Relaxed structures from a DFT study of an O vacancy holding one H in amorphous In-Ga-Zn oxide (In:Ga:Zn = 2:1:3)

They can include metastable forms and reference structures, such as a clean host or a free molecule. Learned potentials proposed many of the starting structures, and made any amorphous part.

A periodic cell (Ga12HIn24O89Zn36, charge -1), relaxed in r2SCAN:
162
Lattice="12.5641 0 0 0 12.5641 0 0 0 12.5641" pbc="T T T"
In 9.705 1.545 0.076
H 9.996 8.065 0.145
Zn 8.333 8.323 0.072
O 8.608 10.27 0.073
Zn 5.585 7.118 0.178
In 12.557 9.086 0.159
O 2.744 2.058 0.289
O 3.688 4.935 0.404
O 0.849 7.12 0.466
Zn 4.082 9.823 0.455
O 10.182 5.45 0.563
O 5.739 2.279 0.805
O 6.54 5.551 0.845
Zn 2.661 6.509 0.802
O 3.889 11.937 0.79
O 0.661 0.3 0.862
Ga 0.886 2.144 0.889
O 3.994 7.935 0.951
O 11.497 2.457 1.126
O 8.569 3.064 1.161
Zn 1.928 11.475 1.198
O 7.032 8.216 1.516
Ga 11.598 12.331 1.513
In 5.16 4.175 1.679
O 11.635 10.454 1.66
O 9.798 0.249 1.815
Zn 8.852 11.147 1.823
O 6.95 11.762 1.869
Zn 6.607 1.169 2.077
Ga 10.467 6.072 2.276
O 11.217 7.79 2.308
Zn 6.562 9.855 2.45
O 1.7 8.821 2.749
O 4.631 9.971 2.727
Zn 4.193 11.949 2.696
O 1.137 2.675 2.8
Zn 11.768 3.351 2.837
O 2.369 6.068 2.774
In 7.099 6.576 2.916
In 0.568 7.056 2.931
Ga 8.433 3.566 2.985
O 11.967 5.264 2.983
O 8.915 5.548 3.042
O 5.056 6.328 3.128
In 3.687 7.898 3.091
Ga 10.903 9.435 3.052
O 2.258 11.807 3.119
O 6.688 4.196 3.276
O 9.141 9.876 3.299
O 11.861 0.292 3.45
Zn 2.173 4.267 3.39
O 7.853 1.716 3.476
O 4.039 3.532 3.499
Zn 9.929 1.176 3.562
O 5.293 0.603 3.691
O 10.115 3.11 3.889
In 1.181 0.829 4.138
In 1.6 10.063 4.357
Ga 4.523 2.058 4.533
Zn 5.262 4.871 4.469
O 11.893 10.009 4.516
O 6.799 10.5 4.534
In 7.351 12.528 4.536
O 7.112 7.806 4.712
Zn 4.861 10.21 4.687
Ga 8.369 9.176 4.918
O 0.295 7.425 5.043
O 3.418 8.897 5.023
O 9.413 12.507 4.983
O 9.879 7.909 5.058
Zn 11.217 11.777 5.06
O 2.888 1.559 5.3
O 1.638 4.872 5.381
O 1.331 11.648 5.624
O 7.875 5.316 5.745
O 0.04 2.284 5.802
O 5.738 2.573 5.817
Zn 10.866 3.274 5.767
Ga 0.138 5.85 5.905
Ga 9.396 6.353 5.921
Zn 11.537 8.596 5.885
O 4.949 5.728 6.073
Zn 1.781 3.027 6.171
O 10.934 5.271 6.186
In 7.605 3.404 6.305
O 4.492 11.115 6.401
O 7.287 0.105 6.643
Zn 3.161 5.564 6.567
In 6.529 6.941 6.636
O 8.482 10.009 6.613
Zn 3.042 12.509 6.643
O 9.425 2.551 6.848
O 11.305 12.343 6.95
Zn 9.382 0.481 6.98
In 6.574 10.729 7.125
In 3.715 9.198 7.191
O 1.631 9.31 7.308
Zn 6.065 1.318 7.394
O 8.622 7.253 7.407
Zn 12.402 1.36 7.528
O 5.748 8.762 7.486
In 0.334 11.034 7.527
O 2.83 3.86 7.577
O 11.453 9.348 7.638
O 0.373 6.307 7.745
O 1.575 0.285 7.869
O 3.161 7.081 7.932
O 4.375 0.783 8.058
Ga 1.405 7.736 8.234
O 7.016 2.819 8.273
In 9.406 9.204 8.325
O 12.156 3.787 8.659
O 6.213 5.966 8.676
In 3.865 2.552 8.896
Zn 1.404 4.326 8.881
In 11.152 5.635 8.853
O 9.239 0.776 9.006
O 9.195 4.886 8.988
O 6.436 11.326 9.189
In 9.058 2.821 9.267
O 3.859 10.03 9.259
In 8.089 6.688 9.421
O 12.182 1.15 9.486
Zn 6.408 4.204 9.474
In 4.191 6.181 9.61
O 10.459 7.634 9.575
Zn 4.598 12.042 9.576
O 7.771 8.743 9.66
O 0.275 10.862 9.659
Zn 1.462 0.643 9.774
O 9.752 10.791 9.804
O 2.102 2.555 9.942
Zn 11.827 9.123 9.862
Zn 8.118 12.037 9.903
Zn 10.938 12.381 9.938
O 1.131 8.205 9.996
In 5.805 9.277 9.989
O 4.558 4.105 10.088
O 2.23 5.492 10.276
Zn 12.144 2.829 10.388
In 2.117 10.205 10.431
O 2.856 12.244 10.69
O 4.968 1.242 10.849
O 11.723 5.676 10.908
O 5.077 7.498 10.885
O 7.396 3.384 10.972
O 10.241 2.935 11.108
Zn 0.853 6.561 11.16
O 8.277 6.554 11.476
In 2.739 3.776 11.573
Zn 10.343 6.918 11.571
O 7.733 0.545 11.712
Ga 6.47 1.935 11.694
Zn 10.301 10.505 11.726
O 5.554 10.265 11.825
O 10.825 12.396 11.994
Ga 3.657 0.674 12.095
O 0.645 3.464 12.057
Zn 11.442 4.212 12.416
Zn 6.936 11.392 12.437
In 8.225 4.713 12.479
O 1.997 9.98 12.507

A periodic cell (Ga12HIn24O89Zn36, charge -1), relaxed in HSE06:
162
Lattice="12.5641 0 0 0 12.5641 0 0 0 12.5641" pbc="T T T"
In 9.744 1.547 0.081
Zn 8.348 8.322 0.101
In 12.562 9.102 0.139
O 8.615 10.266 0.07
Zn 5.583 7.128 0.191
H 10.014 8.061 0.18
O 2.717 2.038 0.273
O 3.66 4.895 0.437
O 0.863 7.15 0.464
Zn 4.069 9.818 0.452
O 10.164 5.444 0.555
O 5.746 2.274 0.807
O 6.526 5.541 0.837
Zn 2.665 6.501 0.826
O 3.879 11.947 0.783
O 0.619 0.298 0.868
Ga 0.868 2.141 0.886
O 3.991 7.933 0.968
O 11.497 2.472 1.127
O 8.575 3.058 1.143
Zn 1.926 11.503 1.173
O 7.033 8.208 1.526
Ga 11.631 12.316 1.641
In 5.17 4.157 1.667
O 11.645 10.447 1.679
O 9.837 0.238 1.812
Zn 8.867 11.143 1.816
O 6.965 11.747 1.866
Zn 6.603 1.145 2.073
Ga 10.464 6.066 2.262
O 11.214 7.777 2.328
Zn 6.558 9.853 2.464
O 4.628 9.976 2.743
Zn 4.181 11.944 2.69
O 1.138 2.664 2.802
Zn 11.77 3.354 2.839
O 2.361 6.076 2.79
O 1.702 8.812 2.772
O 11.971 5.265 2.947
In 7.099 6.578 2.918
In 0.563 7.057 2.938
Ga 8.428 3.562 2.964
O 8.903 5.546 3.009
O 5.063 6.36 3.143
In 3.68 7.907 3.098
Ga 10.905 9.419 3.062
O 2.243 11.818 3.109
O 6.686 4.194 3.256
O 9.151 9.875 3.304
Zn 2.181 4.265 3.384
O 11.873 0.301 3.499
O 7.849 1.698 3.462
O 4.05 3.532 3.497
Zn 9.896 1.178 3.566
O 5.287 0.598 3.689
O 10.105 3.109 3.874
In 1.199 0.832 4.151
In 1.605 10.075 4.345
Zn 5.259 4.886 4.45
Ga 4.54 2.062 4.528
O 11.897 10.006 4.516
O 6.809 10.505 4.529
In 7.342 12.53 4.55
O 7.126 7.801 4.71
Zn 4.88 10.188 4.707
Ga 8.372 9.174 4.921
O 0.289 7.41 5.04
O 3.413 8.907 5.024
O 9.402 12.506 4.984
O 9.879 7.914 5.076
Zn 11.201 11.762 5.077
O 2.9 1.565 5.293
O 1.645 4.877 5.395
O 1.337 11.642 5.615
O 7.886 5.318 5.739
O 0.043 2.292 5.805
O 5.775 2.558 5.797
Zn 10.855 3.284 5.759
Ga 0.144 5.85 5.919
Ga 9.4 6.355 5.929
Zn 11.546 8.593 5.886
O 4.975 5.704 6.082
Zn 1.787 3.034 6.168
O 10.939 5.274 6.163
In 7.602 3.432 6.328
O 4.498 11.109 6.415
O 7.273 0.083 6.643
Zn 3.185 5.551 6.585
In 6.534 6.94 6.631
O 8.468 9.993 6.619
Zn 3.059 12.513 6.64
O 9.409 2.559 6.828
Zn 9.376 0.499 6.973
O 11.306 12.322 6.957
In 6.574 10.713 7.142
In 3.716 9.2 7.192
O 1.643 9.304 7.315
Zn 6.077 1.325 7.387
O 8.614 7.241 7.409
O 5.736 8.755 7.434
Zn 12.415 1.329 7.5
In 0.348 11.025 7.521
O 2.83 3.85 7.59
O 11.453 9.352 7.641
O 0.355 6.332 7.747
O 1.586 0.269 7.854
O 3.166 7.067 7.947
O 4.386 0.81 8.066
Ga 1.418 7.731 8.237
O 7.015 2.834 8.274
In 9.399 9.198 8.321
O 12.17 3.828 8.679
O 6.216 5.971 8.689
In 3.856 2.554 8.913
Zn 1.421 4.332 8.902
In 11.156 5.646 8.882
O 9.211 0.805 8.993
O 9.205 4.89 8.995
O 6.429 11.314 9.19
In 9.041 2.837 9.287
O 3.867 10.008 9.264
In 8.087 6.689 9.42
O 12.185 1.153 9.45
Zn 6.397 4.206 9.484
In 4.195 6.182 9.622
O 10.447 7.636 9.569
O 7.741 8.734 9.621
O 0.315 10.86 9.638
Zn 4.601 12.045 9.567
Zn 1.456 0.627 9.757
Zn 11.838 9.133 9.82
O 9.741 10.788 9.769
Zn 8.115 12.044 9.902
Zn 10.89 12.427 9.9
O 2.106 2.549 9.954
O 1.137 8.209 9.99
In 5.801 9.274 10.01
O 4.547 4.109 10.083
O 2.243 5.495 10.302
Zn 12.139 2.819 10.371
In 2.127 10.2 10.421
O 2.864 12.238 10.677
O 4.966 1.252 10.857
O 11.727 5.699 10.921
O 5.071 7.496 10.889
O 7.394 3.387 10.979
O 10.244 2.934 11.1
Zn 0.857 6.579 11.164
O 8.274 6.553 11.47
In 2.72 3.77 11.585
Zn 10.33 6.922 11.568
O 7.714 0.534 11.703
Ga 6.474 1.931 11.697
Zn 10.29 10.547 11.706
O 5.554 10.252 11.835
O 10.771 12.433 11.906
Ga 3.653 0.674 12.079
O 0.636 3.455 12.051
Zn 11.434 4.217 12.4
Zn 6.94 11.382 12.443
In 8.215 4.719 12.484
O 2 9.993 12.491

A periodic cell (Ga12HIn24O89Zn36, charge +1), relaxed in r2SCAN:
162
Lattice="12.5641 0 0 0 12.5641 0 0 0 12.5641" pbc="T T T"
In 9.721 1.481 0.113
Zn 11.471 4.09 0.149
Ga 0.774 1.826 0.243
O 2.704 2.072 0.171
O 8.591 10.219 0.181
O 3.847 4.974 0.256
O 0.824 6.928 0.297
O 10.348 5.606 0.365
Zn 4.245 9.712 0.485
O 6.627 5.518 0.733
O 4.023 11.897 0.689
O 5.774 2.251 0.821
Zn 2.574 6.361 0.76
In 0.341 8.917 0.753
O 3.936 7.821 0.868
O 11.637 2.355 1.091
O 8.722 3.169 1.117
Zn 2.078 11.471 1.191
O 0.798 0.288 1.35
In 5.268 4.151 1.648
Ga 11.634 12.275 1.643
O 7.179 8.238 1.734
O 11.675 10.399 1.744
O 9.819 0.218 1.864
Zn 8.849 11.122 1.902
O 6.931 11.742 1.905
Zn 6.636 1.149 2.094
Ga 10.523 6.058 2.186
O 11.295 7.766 2.308
Zn 6.628 9.832 2.565
O 4.662 9.865 2.646
Zn 4.362 11.885 2.605
O 12.005 5.142 2.744
O 2.405 6.001 2.73
O 1.539 8.702 2.68
Zn 11.937 3.168 2.903
Ga 8.528 3.557 2.945
In 7.151 6.54 2.901
O 8.997 5.547 2.966
O 5.09 6.237 3.047
In 3.727 7.818 3.002
In 0.58 6.852 3.146
Ga 10.909 9.382 3.138
O 2.453 11.604 3.142
O 1.178 2.659 3.276
Zn 2.273 4.192 3.348
O 6.812 4.246 3.314
O 7.898 1.716 3.443
O 4.133 3.453 3.41
O 9.182 9.908 3.403
O 11.841 0.229 3.559
Zn 9.947 1.149 3.627
O 5.337 0.559 3.699
O 10.187 3.092 3.845
In 1.298 0.666 3.933
Zn 5.26 4.794 4.413
In 1.586 9.976 4.376
Ga 4.53 2 4.527
O 11.909 9.942 4.601
Zn 4.795 10.195 4.632
O 6.768 10.496 4.574
In 7.356 12.552 4.57
O 7.081 7.772 4.756
O 3.385 8.818 4.924
Ga 8.321 9.169 4.938
O 0.219 7.382 5.127
Zn 11.236 11.754 5.13
O 9.403 12.518 5.066
O 9.853 7.953 5.157
O 2.915 1.494 5.286
O 1.596 4.914 5.277
O 1.327 11.635 5.594
O 5.758 2.577 5.779
Zn 10.807 3.244 5.758
Zn 1.694 2.983 5.919
O 12.48 2.323 5.959
O 4.879 5.595 6.025
Ga 0.137 5.787 5.98
Zn 11.527 8.603 6.012
O 7.898 5.496 6.078
Ga 9.461 6.436 6.075
O 10.924 5.241 6.222
In 7.554 3.496 6.309
O 4.442 11.064 6.365
Zn 3.071 5.532 6.483
In 6.316 6.924 6.565
Zn 2.974 12.499 6.622
O 7.243 0.074 6.668
O 8.396 9.901 6.668
O 9.345 2.614 6.852
Zn 9.357 0.514 7.022
O 11.257 12.178 7.029
In 6.51 10.726 7.116
In 3.672 9.214 7.17
O 1.58 9.285 7.192
Zn 6.077 1.351 7.397
O 2.666 3.842 7.442
Zn 12.346 1.274 7.509
O 5.706 8.735 7.49
In 0.359 11.006 7.601
O 0.427 6.256 7.76
O 3.165 7.091 7.801
O 9.482 7.139 7.872
O 11.495 9.211 7.857
O 1.561 0.195 7.958
O 4.36 0.795 7.99
Ga 1.411 7.73 8.186
O 6.983 2.855 8.262
In 9.438 9.362 8.36
In 10.948 5.652 8.621
O 6.228 5.981 8.584
In 3.75 2.585 8.706
O 11.999 3.912 8.79
Zn 1.289 4.323 8.797
O 9.149 0.791 8.992
O 6.402 11.287 9.221
In 8.991 2.801 9.325
O 3.864 10.035 9.253
O 12.026 1.189 9.388
O 9.094 4.883 9.373
Zn 6.349 4.201 9.46
In 4.111 6.179 9.478
In 8.002 6.688 9.472
Zn 4.57 12.095 9.505
O 7.789 8.732 9.551
O 0.219 10.848 9.767
Zn 1.369 0.723 9.853
O 2.064 2.603 9.854
O 4.48 4.122 9.926
O 1.362 8.292 9.937
Zn 11.982 8.979 9.914
In 5.781 9.258 9.929
O 9.714 10.822 9.884
Zn 8.093 12.051 9.903
Zn 11.082 12.255 10.02
O 2.165 5.513 10.193
O 11.533 6.878 10.187
Zn 11.998 2.831 10.381
In 2.132 10.26 10.467
O 2.893 12.255 10.659
O 5.027 1.23 10.831
O 5.131 7.399 10.753
O 7.341 3.42 10.985
Zn 0.775 6.623 10.965
O 10.17 2.947 11.207
H 0.558 0.968 11.463
In 2.72 3.82 11.477
O 8.439 6.884 11.564
Ga 6.491 1.936 11.701
Zn 10.409 7.206 11.737
O 7.754 0.534 11.753
O 11.347 8.939 11.827
O 0.576 3.639 11.902
Zn 10.239 10.534 11.86
Ga 3.705 0.696 12.044
O 5.903 9.871 11.973
O 10.927 12.35 12.099
In 8.365 4.774 12.336
Zn 7.687 8.513 12.473
O 2.038 9.962 12.547
Zn 6.971 11.404 12.479
Zn 5.287 6.713 12.563

A periodic cell (Ga12HIn24O89Zn36, charge +1), relaxed in HSE06:
162
Lattice="12.5641 0 0 0 12.5641 0 0 0 12.5641" pbc="T T T"
Zn 5.251 6.709 0.01
In 9.755 1.481 0.113
Zn 11.422 4.078 0.089
O 8.604 10.208 0.145
Ga 0.723 1.826 0.221
O 2.649 2.052 0.166
O 3.817 4.954 0.295
O 0.822 6.957 0.315
O 10.33 5.611 0.376
Zn 4.235 9.71 0.497
O 6.602 5.518 0.734
In 0.342 8.941 0.742
O 4.013 11.932 0.689
O 5.776 2.264 0.822
Zn 2.561 6.363 0.802
O 3.924 7.82 0.901
O 11.625 2.378 1.086
O 8.726 3.156 1.097
O 0.725 0.244 1.25
Zn 2.076 11.503 1.175
In 5.264 4.144 1.654
O 7.174 8.241 1.739
O 9.901 0.183 1.849
O 11.673 10.379 1.781
Zn 8.893 11.094 1.863
O 6.981 11.731 1.903
Ga 11.691 12.237 1.854
Zn 6.63 1.126 2.072
Ga 10.527 6.037 2.195
O 11.282 7.748 2.317
Zn 6.613 9.845 2.557
Zn 4.315 11.904 2.614
O 1.523 8.721 2.682
O 4.644 9.892 2.652
O 12.006 5.155 2.788
O 2.394 6.017 2.772
Zn 11.955 3.18 2.886
Ga 8.522 3.543 2.927
O 8.977 5.536 2.93
In 7.148 6.548 2.897
In 3.72 7.822 3.019
O 5.097 6.264 3.063
In 0.571 6.874 3.14
O 2.404 11.666 3.137
O 1.193 2.641 3.249
Ga 10.905 9.342 3.165
O 6.808 4.237 3.284
O 7.906 1.687 3.409
O 4.141 3.461 3.424
Zn 2.268 4.191 3.388
O 9.187 9.892 3.398
Zn 9.919 1.147 3.621
O 11.88 0.241 3.65
O 5.337 0.561 3.693
O 10.186 3.082 3.822
In 1.316 0.716 4.056
In 1.591 10.011 4.347
Zn 5.274 4.809 4.402
Ga 4.564 2.014 4.53
O 11.916 9.934 4.606
Zn 4.814 10.177 4.648
O 6.77 10.493 4.562
In 7.348 12.541 4.56
O 7.098 7.754 4.757
O 3.372 8.839 4.912
Ga 8.322 9.156 4.927
O 9.392 12.502 5.047
O 0.227 7.363 5.121
O 9.865 7.95 5.169
Zn 11.203 11.714 5.159
O 2.959 1.517 5.32
O 1.632 4.896 5.329
O 1.353 11.626 5.607
Zn 10.831 3.243 5.736
O 5.826 2.572 5.755
O 12.528 2.319 5.919
Zn 1.74 2.994 6.013
O 4.909 5.585 6.03
Ga 0.162 5.781 5.986
Zn 11.558 8.589 6.021
O 7.918 5.503 6.091
Ga 9.488 6.431 6.087
O 10.948 5.236 6.213
In 7.579 3.52 6.352
O 4.454 11.053 6.382
Zn 3.113 5.512 6.529
In 6.326 6.919 6.567
Zn 3.011 12.498 6.643
O 7.236 0.053 6.652
O 8.382 9.884 6.652
O 9.354 2.599 6.801
Zn 9.343 0.537 6.995
O 11.262 12.165 7.04
In 6.514 10.711 7.122
In 3.674 9.211 7.174
O 1.599 9.279 7.217
Zn 6.09 1.357 7.374
O 5.695 8.727 7.439
Zn 12.386 1.246 7.454
O 2.721 3.83 7.51
In 0.375 11 7.621
O 0.431 6.278 7.756
O 3.18 7.08 7.829
O 1.58 0.188 7.946
O 9.514 7.131 7.876
O 11.496 9.214 7.86
O 4.386 0.814 8.008
Ga 1.43 7.726 8.204
O 7 2.854 8.273
In 9.429 9.336 8.324
In 10.977 5.656 8.633
O 6.243 5.987 8.596
In 3.763 2.553 8.807
O 12.039 3.941 8.788
Zn 1.326 4.322 8.837
O 9.124 0.816 8.987
O 6.382 11.267 9.21
O 12.033 1.204 9.314
O 9.109 4.874 9.309
O 3.878 10.006 9.263
In 8.974 2.814 9.378
Zn 6.344 4.204 9.458
In 4.111 6.171 9.503
In 8.026 6.67 9.463
O 7.761 8.695 9.498
Zn 4.557 12.074 9.491
O 0.292 10.838 9.748
O 9.656 10.807 9.787
Zn 1.33 0.673 9.85
O 2.061 2.583 9.898
Zn 12.004 9.007 9.913
In 5.785 9.24 9.944
Zn 8.054 12.055 9.905
Zn 10.862 12.41 9.873
O 4.488 4.132 9.955
O 1.372 8.276 9.951
O 2.18 5.513 10.229
O 11.535 6.875 10.201
Zn 12.024 2.815 10.349
In 2.154 10.237 10.47
O 2.894 12.242 10.653
O 4.982 1.292 10.823
O 5.11 7.397 10.765
O 7.35 3.435 10.994
Zn 0.775 6.629 10.984
O 10.191 2.96 11.196
H 0.441 1.016 11.426
In 2.687 3.818 11.515
O 8.441 6.871 11.552
O 7.686 0.528 11.727
Ga 6.468 1.951 11.696
Zn 10.42 7.215 11.745
O 11.347 8.969 11.822
Zn 10.226 10.572 11.763
O 0.561 3.661 11.898
O 10.739 12.42 11.854
Ga 3.677 0.708 12.027
O 5.884 9.869 11.972
In 8.339 4.791 12.375
Zn 7.705 8.503 12.488
O 2.047 9.967 12.549
Zn 6.971 11.389 12.485

A periodic cell (Ga12HIn24O89Zn36, charge +1), relaxed in r2SCAN:
162
Lattice="12.5641 0 0 0 12.5641 0 0 0 12.5641" pbc="T T T"
Zn 5.251 6.789 0.041
In 9.767 1.554 0.106
O 8.695 10.182 0.15
O 2.792 2.021 0.305
In 12.32 8.898 0.26
O 3.775 5.022 0.362
O 10.289 5.587 0.5
O 0.773 7.001 0.459
Zn 4.462 9.763 0.637
O 3.912 11.77 0.721
O 5.764 2.281 0.818
O 6.523 5.572 0.803
Zn 2.576 6.496 0.843
O 0.667 0.286 0.88
Ga 0.911 2.129 0.895
O 3.948 7.926 0.946
O 11.525 2.523 1.116
O 8.646 3.134 1.145
Zn 1.894 11.356 1.186
Ga 11.658 12.295 1.618
In 5.193 4.16 1.705
O 7.137 8.297 1.698
O 11.626 10.431 1.706
O 9.86 0.244 1.808
Zn 8.924 11.119 1.855
O 7.013 11.758 1.892
Zn 6.621 1.146 2.071
Ga 10.481 6.101 2.269
O 11.232 7.833 2.262
Zn 6.665 9.886 2.616
O 4.673 9.959 2.736
Zn 4.181 11.942 2.659
O 1.143 2.669 2.806
O 2.363 6.045 2.789
O 1.701 8.783 2.782
Zn 11.785 3.373 2.854
O 8.903 5.556 2.943
In 7.1 6.624 2.926
Ga 8.453 3.579 2.98
In 0.569 7.039 3.023
O 11.934 5.294 3.06
In 3.695 7.88 3.107
Ga 10.91 9.434 3.13
O 2.26 11.796 3.083
O 5.061 6.318 3.151
O 6.709 4.207 3.273
O 7.88 1.719 3.437
Zn 2.192 4.243 3.406
O 9.179 9.942 3.413
O 11.877 0.279 3.494
O 4.059 3.533 3.502
Zn 9.935 1.192 3.559
O 5.285 0.592 3.659
O 10.131 3.124 3.906
In 1.203 0.831 4.144
In 1.608 10.076 4.348
Ga 4.534 2.048 4.521
Zn 5.304 4.867 4.489
In 7.356 0.005 4.552
O 11.912 10.012 4.585
O 6.785 10.54 4.609
Zn 4.84 10.234 4.701
O 7.122 7.827 4.765
O 3.414 8.91 5.035
Ga 8.396 9.171 4.974
O 9.421 12.557 5.007
O 0.299 7.417 5.118
O 9.917 7.907 5.09
Zn 11.203 11.791 5.103
O 2.902 1.558 5.304
O 1.638 4.862 5.376
O 1.354 11.658 5.62
O 7.9 5.331 5.741
O 0.05 2.266 5.828
O 5.777 2.539 5.789
Zn 10.865 3.245 5.788
Ga 0.142 5.82 5.939
Ga 9.406 6.366 5.97
Zn 11.555 8.6 5.954
O 4.996 5.673 6.127
Zn 1.787 3.02 6.18
In 7.593 3.44 6.346
O 10.934 5.266 6.292
O 4.474 11.111 6.433
Zn 3.173 5.554 6.514
O 8.494 10.033 6.643
Zn 3.037 12.516 6.642
O 7.287 0.106 6.664
In 6.54 6.948 6.668
O 9.413 2.584 6.897
Zn 9.362 0.516 6.976
O 11.299 12.363 7.005
In 6.562 10.734 7.108
In 3.705 9.203 7.197
Zn 6.06 1.32 7.386
O 8.61 7.279 7.432
O 1.624 9.335 7.404
O 5.742 8.768 7.541
In 0.333 11.054 7.511
Zn 12.405 1.394 7.596
O 2.855 3.869 7.568
O 11.478 9.367 7.721
O 0.407 6.249 7.782
O 1.57 0.209 7.905
O 3.164 7.082 7.876
O 4.358 0.798 8.053
Ga 1.422 7.701 8.238
O 6.955 2.845 8.299
In 9.379 9.233 8.348
O 12.192 3.637 8.615
O 6.26 6.005 8.731
In 11.16 5.503 8.782
In 3.942 2.601 8.868
Zn 1.414 4.283 8.88
O 9.113 0.804 8.997
O 9.174 4.89 9.052
O 6.369 11.291 9.202
In 8.999 2.84 9.318
O 3.859 9.994 9.317
Zn 6.449 4.254 9.53
In 4.175 6.142 9.521
In 8.154 6.716 9.473
O 10.428 7.55 9.517
Zn 4.554 12.052 9.539
O 12.242 1.02 9.569
O 7.783 8.752 9.741
Zn 1.586 0.681 9.773
Zn 11.824 8.931 9.768
O 0.318 10.724 9.792
O 9.7 10.83 9.775
Zn 10.673 0.032 9.939
O 2.18 2.542 9.936
In 5.789 9.227 9.944
Zn 8.019 12.025 9.894
O 1.12 8.16 10.008
O 4.596 4.109 10.118
O 2.25 5.447 10.251
Zn 12.195 2.759 10.405
H 12.555 11.414 10.393
In 2.232 10.037 10.592
O 2.86 12.157 10.724
O 11.762 5.587 10.816
O 4.931 7.492 10.836
O 4.992 1.202 10.878
O 7.435 3.427 11.021
O 10.291 2.876 11.079
Zn 0.875 6.481 11.15
Zn 10.452 6.933 11.503
In 2.801 3.76 11.587
O 8.412 6.77 11.591
O 7.748 0.551 11.714
Ga 6.487 1.953 11.707
Zn 10.239 10.478 11.662
O 10.805 12.354 11.916
O 0.706 3.44 12.05
O 5.965 9.921 11.971
Ga 3.676 0.615 12.108
Zn 11.488 4.22 12.395
Zn 7.751 8.494 12.433
In 8.279 4.825 12.528
O 1.6 9.93 12.522
Zn 7.075 11.407 12.473

A periodic cell (Ga12HIn24O89Zn36, charge +1), relaxed in HSE06:
162
Lattice="12.5641 0 0 0 12.5641 0 0 0 12.5641" pbc="T T T"
In 9.81 1.558 0.107
Zn 5.238 6.778 0.053
O 8.7 10.178 0.154
O 2.772 2.012 0.288
In 12.345 8.908 0.257
O 3.766 4.991 0.381
O 10.266 5.584 0.499
O 0.792 7.021 0.459
Zn 4.467 9.755 0.647
O 3.905 11.779 0.714
O 5.774 2.274 0.82
O 6.519 5.556 0.797
O 0.638 0.29 0.891
Ga 0.9 2.131 0.891
Zn 2.581 6.484 0.871
O 3.947 7.919 0.964
O 11.532 2.538 1.112
O 8.655 3.127 1.134
Zn 1.898 11.383 1.161
In 5.209 4.141 1.695
O 7.141 8.291 1.709
O 11.629 10.425 1.718
Ga 11.687 12.284 1.715
O 9.897 0.24 1.805
Zn 8.942 11.119 1.856
O 7.031 11.749 1.898
Zn 6.625 1.133 2.075
Ga 10.478 6.096 2.261
O 11.235 7.821 2.277
Zn 6.668 9.884 2.628
O 4.673 9.964 2.742
Zn 4.175 11.939 2.653
O 1.148 2.657 2.809
O 2.358 6.049 2.81
O 1.702 8.769 2.803
Zn 11.788 3.373 2.853
O 8.896 5.557 2.929
In 7.104 6.628 2.93
Ga 8.453 3.578 2.965
O 11.938 5.293 3.029
In 0.566 7.033 3.034
In 3.691 7.883 3.114
Ga 10.911 9.418 3.133
O 2.251 11.8 3.078
O 5.072 6.345 3.159
O 6.711 4.203 3.257
O 7.877 1.707 3.44
Zn 2.201 4.238 3.407
O 9.186 9.934 3.417
O 11.891 0.288 3.54
O 4.071 3.531 3.498
Zn 9.909 1.192 3.564
O 5.281 0.589 3.66
O 10.127 3.122 3.893
In 1.224 0.827 4.149
In 1.614 10.082 4.336
Ga 4.547 2.051 4.519
Zn 5.305 4.882 4.471
In 7.349 0.002 4.562
O 11.916 10.006 4.579
O 6.79 10.542 4.61
Zn 4.857 10.213 4.716
O 7.131 7.821 4.769
O 3.412 8.916 5.035
Ga 8.399 9.163 4.979
O 9.41 12.549 5.004
O 0.292 7.401 5.115
O 9.912 7.904 5.105
Zn 11.19 11.777 5.112
O 2.909 1.562 5.299
O 1.638 4.866 5.39
O 1.359 11.648 5.611
O 7.904 5.327 5.743
O 0.048 2.273 5.844
O 5.798 2.535 5.779
Zn 10.855 3.259 5.785
Zn 11.558 8.594 5.947
Ga 0.144 5.82 5.958
Ga 9.404 6.363 5.979
O 5.009 5.671 6.122
Zn 1.787 3.027 6.175
O 10.936 5.271 6.281
In 7.589 3.455 6.361
O 4.479 11.101 6.446
Zn 3.19 5.547 6.529
O 8.479 10.014 6.65
Zn 3.047 12.512 6.641
O 7.271 0.087 6.659
In 6.54 6.948 6.667
O 9.397 2.587 6.872
Zn 9.352 0.531 6.966
O 11.298 12.332 7.008
In 6.561 10.721 7.121
In 3.708 9.204 7.201
Zn 6.068 1.326 7.381
O 8.598 7.267 7.432
O 1.638 9.331 7.41
O 5.731 8.763 7.516
In 0.341 11.034 7.501
Zn 12.416 1.348 7.567
O 2.85 3.865 7.576
O 11.478 9.367 7.715
O 0.391 6.276 7.788
O 1.577 0.173 7.899
O 3.17 7.073 7.892
O 4.364 0.822 8.06
Ga 1.436 7.7 8.243
O 6.959 2.854 8.296
In 9.372 9.225 8.345
O 12.197 3.691 8.641
O 6.261 6.003 8.737
In 11.159 5.521 8.812
In 3.927 2.608 8.873
Zn 1.424 4.3 8.896
O 9.096 0.833 8.982
O 9.179 4.894 9.062
O 6.364 11.282 9.198
In 8.987 2.854 9.336
O 3.861 9.976 9.332
O 12.245 1.03 9.534
Zn 6.437 4.248 9.533
In 4.182 6.146 9.533
In 8.147 6.715 9.47
O 10.414 7.556 9.507
Zn 4.559 12.058 9.536
O 7.763 8.742 9.71
Zn 11.828 8.924 9.748
O 9.684 10.829 9.742
Zn 1.586 0.685 9.755
O 0.318 10.731 9.784
Zn 10.663 0.044 9.884
O 2.183 2.545 9.941
Zn 8.015 12.041 9.885
O 1.125 8.174 10.001
In 5.786 9.224 9.959
O 4.583 4.112 10.106
O 2.263 5.456 10.272
Zn 12.182 2.756 10.388
H 12.545 11.418 10.375
In 2.222 10.051 10.578
O 2.859 12.16 10.713
O 11.758 5.626 10.832
O 4.949 7.48 10.839
O 4.991 1.205 10.886
O 7.43 3.425 11.025
O 10.289 2.885 11.077
Zn 0.88 6.503 11.152
Zn 10.438 6.954 11.511
In 2.787 3.759 11.592
O 8.404 6.766 11.583
Zn 10.211 10.53 11.643
O 7.728 0.533 11.701
Ga 6.492 1.944 11.71
O 10.767 12.394 11.844
O 0.701 3.436 12.042
O 5.963 9.913 11.974
Ga 3.673 0.617 12.095
Zn 11.486 4.236 12.381
In 8.274 4.823 12.531
Zn 7.76 8.489 12.452
O 1.613 9.941 12.507
Zn 7.076 11.396 12.485
